Relaxed structures: Fm-3m ThN(100) on I-4 BAsO4(100)

7 cells of ThN(100) on 3 of BAsO4(100), with [01-3] along [011]; the film is strained by +2.4% and −4.9% in the plane and +1.1% along its normal. The learned potential PET-MAD placed the film on the substrate, for up to three pairs of terminations. DFT then relaxed up to 6 Å on each side of the interface, with the rest of the substrate held and the rest of the film rigid, and the same atoms of each slab alone.

The strained slab of Fm-3m ThN(100) alone (35 N and 35 Th atoms), relaxed in r2SCAN+rVV10:
70
Lattice="4.4472 6.8046 0 -8.8945 6.8046 0 0 0 24" pbc="T T F"
N -0.277 2.462 6.855
Th -2.819 2.949 6.891
Th 0.358 4.892 6.89
N -2.183 5.38 6.856
Th -4.725 5.865 6.891
N -7.266 6.35 6.855
Th 3.534 6.838 6.89
N 0.993 7.323 6.855
Th -1.548 7.809 6.889
N -4.088 8.295 6.856
Th -6.631 8.781 6.89
N -0.914 10.239 6.856
Th -3.455 10.726 6.889
N -5.996 11.211 6.856
N -2.819 2.948 9.347
N 0.358 4.893 9.345
N -4.725 5.865 9.346
N 3.534 6.837 9.346
N -1.549 7.809 9.344
N -6.631 8.781 9.346
N -3.454 10.725 9.344
Th -0.278 2.463 9.449
Th -2.184 5.379 9.449
Th -7.267 6.351 9.449
Th 0.993 7.324 9.449
Th -4.09 8.296 9.449
Th -0.913 10.24 9.449
Th -5.996 11.212 9.449
N -0.279 2.465 12
Th -2.819 2.948 12
Th 0.358 4.892 12
N -2.185 5.381 12
Th -4.725 5.864 12
N -7.267 6.353 12
Th 3.534 6.836 12
N 0.992 7.325 12
Th -1.548 7.808 12
N -4.091 8.297 12
Th -6.631 8.78 12
N -0.914 10.241 12
Th -3.454 10.725 12
N -5.997 11.213 12
Th -0.273 2.456 14.526
Th -2.179 5.372 14.526
Th -7.262 6.344 14.526
Th 0.998 7.316 14.526
Th -4.085 8.289 14.526
Th -0.908 10.233 14.526
Th -5.991 11.205 14.526
N -2.815 2.95 14.674
N 0.361 4.894 14.674
N -4.721 5.866 14.674
N 3.538 6.838 14.674
N -1.545 7.81 14.674
N -6.627 8.782 14.674
N -3.451 10.726 14.674
N -0.271 2.466 16.978
N -2.176 5.383 16.978
N -7.259 6.355 16.978
N 1 7.327 16.978
N -4.082 8.299 16.978
N -0.906 10.243 16.978
N -5.988 11.215 16.978
Th -2.812 2.941 17.074
Th 0.365 4.885 17.074
Th -4.718 5.857 17.074
Th 3.541 6.829 17.074
Th -1.541 7.801 17.074
Th -6.624 8.773 17.074
Th -3.447 10.717 17.074
